Relaxed structures from a DFT study of an O vacancy near the interface of amorphous Al2O3 on amorphous InGaZnO4

They can include metastable forms and reference structures, such as a clean host or a free molecule. Learned potentials proposed many of the starting structures, and made any amorphous part.

A periodic cell (Al52Ga20In20O157Zn20, charge +1, net moment 1 μB), relaxed in r2SCAN:
269
Lattice="11 0 0 0 11 0 0 0 25.6374" pbc="T T T"
O 0.177 9.931 0.185
Ga 8.412 3.679 0.259
O 7.327 9.078 0.418
In 2.565 3.958 0.464
Zn 3.473 0.554 0.701
Zn 6.495 10.734 0.818
O 8.973 5.278 1.062
O 3.91 5.508 1.079
In 10.926 6.098 1.117
O 1.276 7.75 1.108
In 9.333 8.983 1.072
O 5.754 3.097 1.215
Ga 5.66 4.98 1.18
In 3.354 7.556 1.154
O 3.042 2.229 1.642
O 9.177 2.615 1.579
O 3.274 9.807 1.61
O 0.403 0.902 1.723
Zn 0.076 2.857 1.677
Zn 1.379 9.806 1.811
O 1.006 4.484 2.113
O 5.624 0.198 2.433
O 8.73 10.502 2.433
O 9.653 7.452 2.536
Ga 5.796 2.011 2.641
O 6.386 5.546 2.8
Zn 8.473 5.767 2.959
O 4.373 7.68 2.993
Ga 10.292 0.26 3.061
Ga 2.826 2.019 3.46
Zn 8.88 2.83 3.485
O 0.351 9.701 3.479
In 4.213 9.856 3.549
O 1.145 6.715 3.648
O 7.232 1.948 3.739
O 4.599 2.642 3.918
Ga 1.356 4.869 3.945
Ga 10.778 7.923 3.947
Zn 5.056 4.669 4.079
O 2.833 0.347 4.157
O 9.379 4.506 4.233
In 7.395 10.851 4.208
O 1.548 2.997 4.29
Zn 2.969 7.065 4.296
In 6.067 7.319 4.35
O 10.08 1.413 4.468
O 3.235 5.131 4.527
O 5.993 9.364 4.511
O 7.945 6.828 5.024
Zn 1.545 10.133 5.036
O 2.963 8.801 5.099
O 6.243 4.142 5.525
O 8.784 10.034 5.535
Ga 5.649 2.382 5.586
Zn 0.101 2.969 5.647
O 10.677 8.086 5.742
O 6.551 0.865 5.943
O 0.87 4.933 5.863
In 8.35 4.916 5.995
O 4.999 6.772 6.109
In 2.768 4.083 6.428
In 9.775 0.56 6.511
O 4.073 2.329 6.604
In 8.701 8.201 6.628
O 0.837 10.744 6.74
Zn 0.318 6.538 6.762
O 9.655 2.681 6.971
In 3.872 8.29 6.954
Zn 2.676 0.921 7.114
O 1.444 2.552 7.169
O 4.122 10.389 7.316
Zn 5.667 5.41 7.414
O 9.445 6.268 7.406
O 1.753 7.692 7.621
In 6.347 10.8 7.687
O 7.414 4.458 7.817
O 7.027 8.783 7.795
Ga 0.81 9.3 7.928
O 4.008 4.514 8.043
O 8.419 0.427 8.153
In 8.058 2.564 8.518
O 6.046 1.88 8.627
Ga 4.379 2.711 8.575
O 10.103 9.029 8.62
In 0.229 3.071 8.815
Zn 8.54 5.526 9.047
O 3.294 1.173 9.113
O 4.188 8.322 9.064
Ga 3.856 10.219 9.23
O 5.927 6.117 9.294
O 1.939 9.766 9.375
O 10.92 1.115 9.5
Zn 2.258 7.6 9.598
O 9.423 3.808 9.651
In 6.307 8.152 9.672
O 5.678 10.398 9.822
O 1.696 3.906 10.009
In 9.33 10.939 10.016
Zn 1.614 0.532 10.109
O 8.322 7.072 10.246
Ga 9.99 7.908 10.156
O 4.538 3.412 10.396
Ga 4.697 5.28 10.354
O 0.495 6.931 10.395
Zn 6.085 1.282 10.55
O 8.035 1.526 10.589
O 3.204 6.399 10.777
Ga 2.875 3.009 11.197
O 9.761 9.377 11.32
In 1.219 5.336 11.608
O 2.166 1.404 11.692
In 9.174 2.861 11.72
O 3.404 9.355 11.809
O 5.441 5.922 12.033
Zn 7.536 6.284 11.975
Ga 4.236 7.505 11.974
O 5.913 8.478 11.97
O 5.213 1.222 12.242
O 10.951 3.686 12.245
O 8.119 4.54 12.415
Zn 5.024 10.323 12.37
O 2.835 4.225 12.549
O 10.103 1.071 12.75
Ga 0.924 1.283 13.021
Ga 9.806 8.948 13.125
O 8.323 7.742 13.244
Ga 2.298 9.117 13.291
Zn 4.356 4.889 13.428
O 0.557 8.278 13.419
O 3.262 7.363 13.506
Ga 5.933 2.038 13.681
O 0.619 5.606 13.67
O 7.788 2.189 13.781
Ga 6.707 8.437 13.769
O 1.531 10.757 13.864
O 5.871 3.84 14.042
Al 0.05 3.995 14.022
Al 7.754 4.06 14.07
O 6.269 10.19 14.063
O 0.969 2.519 14.343
O 9.506 9.932 14.635
Al 0.67 6.996 14.657
In 9.316 1.061 14.778
O 9.453 3.827 14.853
O 7.478 5.575 15.064
O 3.138 9.257 15.094
O 5.748 7.611 15.231
O 4.131 5.708 15.341
Al 3.659 7.526 15.314
O 5.32 1.448 15.37
O 10.239 7.245 15.639
Al 1.95 10.46 15.582
Al 6.195 10.934 15.658
O 3.076 3.408 15.822
Al 5.829 5.691 15.824
O 1.994 6.798 15.764
Al 8.677 6.493 16.037
Al 1.418 2.528 16.079
Al 2.467 5.063 16.08
Al 9.853 8.978 16.119
O 7.829 0.326 16.224
O 0.685 4.27 16.161
O 2.252 0.993 16.298
O 0.52 9.665 16.348
Al 4.609 2.773 16.387
O 8.197 8.231 16.375
O 10.542 1.875 16.488
Al 9.846 3.591 16.667
O 5.745 4.107 16.783
O 5.561 9.766 16.81
Al 6.518 8.21 16.925
O 8.083 2.84 17.248
O 8.949 5.165 17.219
O 3.984 7.683 17.3
O 6.637 6.382 17.393
Al 7.28 4.356 17.622
Al 7.907 1.183 17.759
Al 4.219 9.323 17.85
O 2.77 10.19 17.75
O 4.3 1.951 17.91
O 2.561 5.221 17.856
Al 1.034 9.585 18.047
Al 2.657 1.06 18.12
O 1.56 2.565 18.066
Al 2.761 6.884 18.331
O 10.34 3.518 18.505
O 10.184 9.084 18.465
Al 10.896 1.789 18.614
Al 1.185 4.305 18.603
O 1.396 7.958 18.578
O 6.49 0.585 18.658
O 9.327 0.827 18.741
O 6.734 8.504 18.721
O 0.857 0.179 18.834
O 0.157 5.744 18.938
Al 7.219 6.797 19.146
Al 9.477 5.048 19.196
O 8.958 6.841 19.323
Al 10.707 7.444 19.252
Al 5.106 1.554 19.45
O 7.457 4.755 19.352
Al 9.513 10.299 19.591
O 4.577 9.376 19.66
Al 6.4 10.004 19.75
O 3.352 0.924 19.887
O 3.506 6.749 19.945
O 1.968 4.227 20.32
O 0.465 1.903 20.437
O 5.992 6.428 20.409
O 8.017 10.183 20.447
O 5.917 2.87 20.473
Al 0.977 0.18 20.7
Al 4.873 7.801 20.742
Al 6.186 4.673 20.806
O 5.604 0.385 20.892
O 9.744 4.71 20.931
O 2.111 9.741 20.883
Al 3.766 10.523 20.925
O 0.088 7.498 20.989
O 10.451 10.335 21.048
Al 2.98 5.492 21.066
Al 1.334 2.997 21.433
O 6.228 8.815 21.505
Al 6.637 1.711 21.723
Al 0.072 5.762 21.746
O 4.415 4.675 21.814
Al 1.648 8.151 21.764
O 1.816 6.288 22.116
O 3.671 8.116 22.077
Al 7.64 9.678 22.079
O 8.239 2.426 22.176
Al 8.877 4.235 22.402
O 7.133 4.867 22.394
O 0.984 0.445 22.517
O 2.694 2.43 22.496
O 0.492 3.987 22.584
O 3.841 10.927 22.735
Al 10.597 10.256 22.846
Al 4.152 3.3 22.914
O 7.159 0.207 22.985
O 9.056 9.111 22.984
O 5.521 2.142 23.107
O 9.847 5.93 23.051
Al 2.438 0.83 23.3
O 0.721 8.828 23.259
Al 5.402 0.137 23.606
Al 9.397 7.478 23.668
Al 4.134 8.191 23.729
Al 8.601 1.66 23.769
Al 6.609 5.761 23.832
O 9.963 0.557 24.123
O 9.351 3.568 24.139
O 7.713 7.129 24.072
O 5.418 9.401 24.148
Al 0.13 3.935 24.275
O 5.3 6.924 24.323
O 4.134 3.465 24.674
O 2.803 8.212 24.819
Al 6.554 8.225 24.763
O 2.109 0.518 24.959
Al 0.973 8.449 25.02
O 7.49 2.118 25.077
Al 5.728 2.575 25.086
O 6.665 4.663 25.212
O 1.031 5.162 25.152
O 10.237 7.657 25.21
O 5.214 0.79 25.291
O 0.593 2.585 25.321
Al 0.375 0.759 25.464

A periodic cell (Al52Ga20In20O157Zn20, charge +2), relaxed in r2SCAN:
269
Lattice="11 0 0 0 11 0 0 0 25.6374" pbc="T T T"
O 7.678 9.496 0.258
O 0.298 9.97 0.296
Ga 8.427 3.716 0.373
In 2.58 3.918 0.482
Zn 6.935 0.216 0.667
Zn 3.631 0.502 0.712
In 0.015 6.128 1.132
In 3.462 7.512 1.09
O 1.368 7.754 1.114
O 5.806 2.989 1.228
Ga 5.663 4.858 1.217
O 9.089 5.269 1.159
O 3.938 5.453 1.181
In 9.485 9.068 1.153
O 3.104 2.185 1.625
O 9.135 2.582 1.637
O 3.375 9.729 1.554
Zn 0.025 2.901 1.71
O 0.484 0.982 1.818
Zn 1.517 9.72 1.879
O 1.035 4.468 2.141
O 5.681 0.183 2.175
O 9.763 7.479 2.549
O 8.909 10.504 2.616
Ga 5.827 1.919 2.665
O 6.442 5.459 2.812
O 4.499 7.649 2.946
Zn 8.564 5.76 3.026
Ga 10.475 0.275 3.195
Ga 2.889 1.973 3.424
In 4.422 9.832 3.42
O 0.506 9.687 3.537
Zn 8.879 2.751 3.56
O 1.251 6.698 3.648
O 7.236 1.854 3.811
O 4.654 2.594 3.93
Ga 1.437 4.843 3.947
O 2.989 0.275 4.05
Ga 10.896 7.91 3.964
Zn 5.122 4.611 4.1
O 1.674 2.96 4.327
O 9.403 4.428 4.277
Zn 3.085 7.049 4.254
In 6.159 7.291 4.312
O 6.201 9.347 4.377
In 7.628 10.833 4.38
O 3.308 5.116 4.529
O 10.125 1.408 4.578
O 8.033 6.787 4.976
Zn 1.775 10.102 5.031
O 3.176 8.77 5.071
Ga 5.706 2.293 5.591
Zn 0.101 2.882 5.615
O 6.289 4.063 5.552
O 10.752 8.013 5.747
O 0.887 4.853 5.827
O 8.944 10.068 5.782
O 6.626 0.807 6.037
In 8.36 4.882 6.007
O 5.132 6.732 6.087
In 2.787 3.963 6.348
O 4.101 2.236 6.579
Zn 0.369 6.45 6.739
In 8.798 8.168 6.697
O 1.006 10.656 6.722
In 9.947 0.485 6.913
In 4.003 8.233 6.955
Zn 2.727 0.842 7.121
O 1.456 2.477 7.143
O 9.684 2.623 7.068
Zn 5.673 5.342 7.422
O 9.485 6.189 7.388
O 4.2 10.32 7.358
O 1.878 7.572 7.559
O 7.433 4.439 7.836
O 7.031 8.718 7.792
Ga 0.91 9.157 7.837
In 6.405 10.764 7.793
O 3.992 4.453 7.98
O 8.41 0.379 8.405
O 10.186 8.859 8.424
Ga 4.352 2.673 8.545
O 6.018 1.865 8.632
In 8.029 2.549 8.55
In 0.231 3.052 8.761
Zn 8.567 5.507 9.046
O 3.295 1.123 9.098
O 4.224 8.25 9.086
O 10.904 0.988 9.214
O 5.912 6.051 9.312
O 1.956 9.678 9.338
Ga 3.867 10.142 9.26
Zn 2.266 7.507 9.557
O 9.463 3.816 9.659
In 6.326 8.094 9.673
O 5.661 10.379 9.9
Zn 1.583 0.483 9.978
O 1.665 3.871 9.997
Ga 9.995 7.909 10.033
O 8.32 7.064 10.208
O 0.469 6.884 10.322
In 9.346 0.199 10.385
O 4.492 3.374 10.388
Ga 4.684 5.239 10.382
Zn 5.979 1.357 10.571
O 7.901 1.731 10.644
O 3.168 6.335 10.788
Ga 2.833 2.967 11.189
O 9.722 9.341 11.207
O 2.095 1.347 11.593
In 1.173 5.299 11.576
In 9.129 3.026 11.701
O 3.39 9.34 11.784
Zn 7.482 6.354 11.972
Ga 4.192 7.48 11.971
O 5.887 8.429 11.978
O 5.386 5.891 12.057
O 10.053 0.977 12.343
O 5.148 1.214 12.279
O 10.987 3.572 12.281
Zn 5.026 10.304 12.308
O 8.09 4.637 12.444
O 2.759 4.141 12.587
Ga 0.828 1.231 12.888
Ga 9.768 8.934 13.004
O 8.271 7.776 13.23
O 0.513 8.29 13.331
Ga 2.261 9.137 13.262
Zn 4.301 4.831 13.432
O 3.194 7.368 13.486
O 0.456 5.611 13.552
Ga 5.918 1.998 13.71
O 7.791 2.188 13.731
Ga 6.649 8.448 13.788
O 1.456 10.755 13.83
O 5.838 3.804 14.027
Al 0.006 3.978 14.063
Al 7.684 4.081 14.066
O 6.234 10.207 14.073
O 0.581 2.259 14.376
O 9.472 10.036 14.444
Al 0.595 6.988 14.546
In 9.352 1.158 14.742
O 9.361 3.833 14.841
O 7.381 5.589 15.055
O 3.008 9.241 15.1
O 5.665 7.615 15.227
O 4.045 5.686 15.33
Al 3.546 7.508 15.298
O 5.319 1.461 15.433
O 10.143 7.296 15.483
Al 1.823 10.452 15.586
O 1.884 6.757 15.681
Al 6.201 10.943 15.681
O 3 3.366 15.818
Al 5.737 5.709 15.83
O 0.631 4.245 15.891
Al 9.739 9.031 15.885
Al 2.364 5.034 16.049
Al 8.612 6.533 15.962
Al 1.312 2.495 16.08
O 7.871 0.344 16.183
O 2.169 0.983 16.303
O 8.124 8.29 16.281
Al 4.528 2.748 16.447
O 0.333 9.702 16.353
O 10.446 1.935 16.59
Al 9.764 3.662 16.655
O 5.657 4.117 16.818
O 5.484 9.777 16.792
Al 6.46 8.232 16.905
O 8.042 2.92 17.228
O 8.927 5.253 17.165
O 3.847 7.674 17.251
O 6.585 6.407 17.371
Al 7.233 4.441 17.596
Al 7.956 1.237 17.704
O 2.606 10.16 17.734
O 2.314 5.241 17.827
Al 4.083 9.332 17.769
O 4.213 1.911 18.014
O 1.498 2.616 18.034
Al 0.85 9.583 18.069
Al 2.515 1.049 18.164
Al 2.633 6.889 18.311
O 10.349 3.687 18.46
O 1.227 7.909 18.533
O 6.533 0.623 18.556
Al 10.822 1.882 18.604
O 6.72 8.53 18.676
O 10.154 9.172 18.738
O 0.722 0.234 18.768
O 9.262 0.968 18.828
Al 1.175 4.274 18.83
Al 7.195 6.831 19.133
O 7.433 4.832 19.318
Al 9.411 5.067 19.284
O 8.953 6.851 19.298
Al 5.32 1.673 19.376
Al 10.634 7.532 19.435
O 0.208 5.728 19.532
O 4.472 9.414 19.549
Al 6.331 10.025 19.679
Al 9.521 10.476 19.73
O 3.46 6.734 19.871
O 2.879 0.885 20.01
O 0.402 2.027 20.37
O 2.105 4.111 20.384
O 5.983 6.49 20.404
O 7.962 10.241 20.437
O 6.048 2.914 20.476
Al 1.117 0.319 20.582
O 5.435 0.484 20.73
Al 4.776 7.816 20.668
Al 6.19 4.745 20.863
O 2.026 9.697 20.893
Al 3.691 10.543 20.872
O 9.558 4.654 20.982
Al 2.971 5.506 21.059
O 10.908 7.645 21.19
O 10.456 10.571 21.192
O 6.069 8.929 21.332
Al 1.387 2.898 21.511
Al 10.989 5.752 21.598
Al 6.601 1.73 21.826
O 4.452 4.749 21.752
Al 1.583 8.183 21.818
O 1.727 6.297 22.03
Al 7.488 9.667 21.99
O 3.635 8.067 22.06
O 8.264 2.362 22.311
O 1.195 0.757 22.413
Al 8.838 4.191 22.48
O 7.151 4.901 22.456
O 2.824 2.579 22.602
O 0.435 3.91 22.572
O 3.875 10.907 22.706
O 6.925 0.137 22.878
Al 10.94 10.585 22.865
Al 4.232 3.509 22.995
O 5.651 2.46 23.144
O 9.842 5.823 23.095
O 8.427 8.807 23.2
Al 2.623 0.971 23.341
O 0.785 9.058 23.319
Al 4.207 7.885 23.691
Al 5.342 10.816 23.66
Al 9.305 7.285 23.805
Al 8.773 1.746 23.899
Al 6.585 5.679 23.956
O 5.073 6.451 24.082
O 5.527 9.102 24.14
O 10.117 0.584 24.155
O 9.352 3.524 24.27
Al 0.158 3.966 24.276
Al 7.154 8.577 24.542
O 7.698 6.911 24.559
O 4.166 3.51 24.768
O 2.86 8.138 24.777
O 2.192 0.545 24.96
Al 5.765 2.546 25.028
Al 1.046 8.497 25.028
O 5.187 0.764 25.139
O 7.545 1.851 25.188
O 1.074 5.172 25.166
O 10.322 7.7 25.185
O 6.745 4.468 25.27
O 0.633 2.622 25.374
Al 0.528 0.797 25.59

A periodic cell (Al52Ga20In20O157Zn20, charge +2), relaxed in r2SCAN:
269
Lattice="11 0 0 0 11 0 0 0 25.6374" pbc="T T T"
Ga 8.49 3.561 0.3
O 7.45 9.151 0.33
O 0.213 9.948 0.265
In 2.595 3.956 0.474
Zn 3.521 0.54 0.719
Zn 6.47 10.694 0.717
O 9.079 5.136 1.132
O 3.981 5.517 1.059
In 10.987 6.094 1.088
In 3.449 7.562 1.107
O 1.365 7.74 1.084
In 9.373 8.991 1.1
Ga 5.696 4.909 1.24
O 5.797 3.038 1.301
O 3.074 2.22 1.637
O 9.221 2.485 1.63
O 3.337 9.77 1.593
Zn 0.095 2.865 1.719
O 0.502 0.916 1.812
Zn 1.456 9.742 1.847
O 1.057 4.473 2.112
O 5.619 0.145 2.343
O 9.734 7.401 2.509
O 8.865 10.415 2.591
Ga 5.863 1.909 2.679
O 6.442 5.496 2.84
Zn 8.557 5.693 2.979
O 4.466 7.655 2.965
Ga 10.415 0.233 3.15
Ga 2.884 1.97 3.445
Zn 8.917 2.727 3.529
O 0.456 9.648 3.51
In 4.327 9.821 3.522
O 1.24 6.687 3.631
O 7.277 1.834 3.798
O 4.658 2.569 3.938
Ga 1.425 4.84 3.932
Ga 10.856 7.871 3.929
O 2.918 0.29 4.124
Zn 5.12 4.59 4.114
O 1.632 2.962 4.295
O 9.404 4.41 4.265
Zn 3.063 7.031 4.268
In 6.15 7.281 4.327
In 7.571 10.796 4.348
O 3.303 5.094 4.508
O 6.131 9.326 4.454
O 10.133 1.355 4.568
O 8.016 6.777 5.014
Zn 1.667 10.071 5.029
O 3.098 8.756 5.091
Ga 5.686 2.288 5.609
Zn 0.1 2.877 5.602
O 6.293 4.048 5.552
O 10.728 8.001 5.714
O 0.891 4.866 5.822
O 8.894 10.045 5.755
O 6.6 0.794 6.015
In 8.374 4.865 6.006
O 5.085 6.717 6.083
In 2.777 3.984 6.36
O 4.081 2.248 6.582
Zn 0.367 6.465 6.735
In 8.787 8.15 6.688
O 0.964 10.659 6.733
In 9.907 0.492 6.833
O 9.671 2.636 7.035
In 3.975 8.23 6.959
Zn 2.712 0.84 7.098
O 1.449 2.485 7.132
O 4.184 10.318 7.346
Zn 5.672 5.346 7.421
O 9.495 6.176 7.392
O 1.854 7.59 7.574
O 7.43 4.441 7.835
O 7.03 8.71 7.795
In 6.407 10.751 7.772
Ga 0.891 9.18 7.872
O 3.99 4.458 7.986
O 8.416 0.386 8.372
O 10.168 8.848 8.435
In 8.029 2.548 8.542
Ga 4.346 2.673 8.545
O 6.015 1.864 8.611
In 0.229 3.051 8.754
Zn 8.569 5.503 9.044
O 3.291 1.122 9.088
O 4.215 8.255 9.085
O 10.912 1.002 9.22
Ga 3.862 10.149 9.249
O 5.909 6.057 9.305
O 1.95 9.691 9.356
Zn 2.262 7.512 9.568
O 9.462 3.809 9.657
In 6.322 8.096 9.672
O 5.663 10.375 9.879
Zn 1.587 0.504 9.987
O 1.658 3.874 10.002
Ga 9.989 7.902 10.046
O 8.317 7.055 10.215
O 0.471 6.889 10.345
In 9.355 0.19 10.357
O 4.493 3.377 10.386
Ga 4.686 5.242 10.377
Zn 5.987 1.339 10.544
O 7.905 1.72 10.628
O 3.174 6.337 10.79
Ga 2.835 2.98 11.193
O 9.72 9.342 11.212
O 2.109 1.36 11.605
In 1.168 5.298 11.587
In 9.134 3.004 11.702
O 3.399 9.338 11.78
Zn 7.503 6.351 11.98
Ga 4.204 7.481 11.968
O 5.897 8.436 11.98
O 5.402 5.894 12.051
O 10.059 0.967 12.314
O 5.166 1.209 12.256
O 10.989 3.565 12.297
Zn 5.032 10.304 12.308
O 8.124 4.638 12.456
O 2.767 4.156 12.59
Ga 0.818 1.24 12.879
Ga 9.777 8.961 13.015
O 8.291 7.79 13.237
O 0.514 8.295 13.349
Ga 2.266 9.133 13.251
Zn 4.318 4.839 13.43
O 3.208 7.37 13.484
O 0.444 5.611 13.566
Ga 5.948 1.998 13.674
O 7.819 2.187 13.726
Ga 6.667 8.458 13.786
O 1.459 10.755 13.808
O 5.86 3.803 14.013
Al -0.001 3.977 14.078
Al 7.701 4.089 14.075
O 6.256 10.215 14.071
O 0.557 2.247 14.386
O 9.485 10.048 14.477
Al 0.599 6.988 14.557
In 9.349 1.165 14.794
O 9.361 3.815 14.879
O 7.412 5.607 15.056
O 3.026 9.25 15.085
O 5.695 7.632 15.237
O 4.075 5.706 15.329
Al 3.565 7.522 15.295
O 5.333 1.471 15.383
O 10.165 7.292 15.525
Al 1.838 10.461 15.553
O 1.905 6.766 15.676
Al 6.203 10.957 15.675
O 3.014 3.383 15.767
Al 5.77 5.744 15.831
O 0.646 4.249 15.9
Al 9.771 9.033 15.912
Al 2.389 5.046 16.035
Al 8.625 6.537 16.003
Al 1.333 2.507 16.066
O 7.85 0.368 16.234
O 2.175 0.988 16.274
O 8.156 8.303 16.314
Al 4.567 2.786 16.375
O 0.37 9.715 16.358
O 10.473 1.929 16.62
Al 9.767 3.644 16.686
O 5.693 4.146 16.782
O 5.509 9.788 16.799
Al 6.49 8.254 16.923
O 8.936 5.235 17.196
O 8.051 2.904 17.293
O 3.882 7.687 17.266
O 6.62 6.425 17.382
Al 7.233 4.425 17.624
O 2.66 10.181 17.724
Al 7.892 1.228 17.785
O 2.362 5.249 17.817
Al 4.127 9.342 17.796
O 4.244 1.953 17.899
O 1.536 2.62 18.026
Al 2.589 1.069 18.102
Al 0.912 9.603 18.066
Al 2.677 6.891 18.324
O 10.379 3.669 18.479
O 1.284 7.931 18.536
O 6.462 0.619 18.648
Al 10.852 1.863 18.584
O 6.733 8.54 18.704
O 10.195 9.181 18.707
O 0.816 0.249 18.804
O 9.277 0.928 18.838
Al 1.21 4.285 18.805
Al 7.213 6.839 19.149
O 7.431 4.831 19.345
Al 9.44 5.072 19.273
O 8.975 6.858 19.289
Al 10.671 7.533 19.396
Al 5.063 1.6 19.451
O 0.235 5.739 19.484
O 4.505 9.418 19.586
Al 6.357 10.03 19.735
Al 9.494 10.421 19.728
O 3.27 0.943 19.898
O 3.484 6.74 19.903
O 0.476 2.016 20.372
O 2.148 4.136 20.369
O 5.988 6.497 20.418
O 5.895 2.937 20.468
O 7.98 10.174 20.497
Al 1.025 0.299 20.631
Al 4.798 7.832 20.688
O 5.568 0.456 20.873
Al 6.18 4.748 20.854
O 2.052 9.793 20.881
Al 3.743 10.533 20.925
O 9.595 4.665 20.967
Al 2.988 5.521 21.098
O 10.961 7.682 21.135
O 10.432 10.544 21.193
O 6.065 8.932 21.401
Al 1.403 2.957 21.493
Al 0.006 5.79 21.599
Al 6.625 1.774 21.705
Al 1.603 8.215 21.8
O 4.454 4.777 21.87
O 1.746 6.336 22.033
O 3.617 8.168 22.049
Al 7.478 9.675 22.085
O 8.236 2.43 22.2
O 1.141 0.72 22.437
O 7.132 4.886 22.448
Al 8.857 4.211 22.47
O 2.8 2.53 22.564
O 0.485 3.964 22.556
O 3.872 10.949 22.742
Al 10.889 10.55 22.884
O 7.179 0.254 22.968
Al 4.234 3.401 22.968
O 9.859 5.875 23.035
O 5.569 2.204 23.127
O 8.307 8.694 23.258
O 0.781 9.044 23.305
Al 2.563 0.944 23.351
Al 5.431 0.18 23.609
Al 8.568 1.576 23.75
Al 4.247 8.251 23.671
Al 9.289 7.266 23.84
Al 6.635 5.686 23.951
O 10.014 0.54 24.115
O 5.472 7.009 24.074
O 5.548 9.444 24.111
O 9.365 3.543 24.181
Al 0.15 3.924 24.255
Al 6.896 8.289 24.51
O 4.157 3.471 24.729
O 7.83 6.747 24.665
O 2.897 8.218 24.778
O 2.128 0.509 24.963
Al 1.04 8.498 25.024
O 7.537 2.021 25.127
Al 5.787 2.615 25.132
O 1.073 5.138 25.14
O 6.597 4.472 25.23
O 10.341 7.674 25.186
O 5.202 0.829 25.272
O 0.6 2.581 25.352
Al 0.442 0.774 25.576
